Relaxed structures: F-43m ZnSe(110) on C2/m Gd3BiO3(100)

2 cells of ZnSe(110) on 1 of Gd3BiO3(100), with [1-10] along [010]; the film is strained by +4.5% and −1.4% in the plane and −1.5% along its normal. The learned potential PET-MAD placed the film on the substrate, for up to three pairs of terminations. DFT then relaxed up to 6 Å on each side of the interface, with the rest of the substrate held and the rest of the film rigid, and the same atoms of each slab alone.

The strained slab of F-43m ZnSe(110) alone (20 Se and 20 Zn atoms), relaxed in r2SCAN+rVV10:
40
Lattice="3.9347 0 0 0 11.7942 0 0 0 32" pbc="T T F"
Se 1.097 1.712 7.035
Se 1.1 7.607 7.033
Zn 3.063 2.875 7.672
Zn 3.066 8.772 7.669
Zn 1.104 0.348 9.05
Zn 1.102 6.245 9.048
Se 3.066 4.767 9.139
Se 3.068 10.664 9.139
Se 1.101 1.8 11.073
Zn 3.07 3.28 11.114
Se 1.101 7.696 11.073
Zn 3.071 9.177 11.115
Zn 1.1 0.344 13.052
Se 3.067 4.767 13.052
Zn 1.1 6.242 13.052
Se 3.067 10.664 13.052
Se 1.1 1.819 15.018
Zn 3.067 3.293 15.018
Se 1.1 7.716 15.018
Zn 3.067 9.19 15.018
Zn 1.1 0.344 16.983
Se 3.067 4.767 16.983
Zn 1.1 6.242 16.983
Se 3.067 10.664 16.983
Se 1.1 1.819 18.949
Zn 3.067 3.293 18.949
Se 1.1 7.716 18.949
Zn 3.067 9.19 18.949
Zn 1.103 0.334 20.887
Se 3.068 4.751 20.927
Zn 1.103 6.231 20.887
Se 3.068 10.648 20.927
Se 1.101 1.821 22.863
Se 1.101 7.718 22.863
Zn 3.07 3.299 22.952
Zn 3.07 9.196 22.952
Zn 1.097 5.827 24.332
Zn 1.097 11.724 24.332
Se 3.066 4.662 24.967
Se 3.066 10.559 24.967
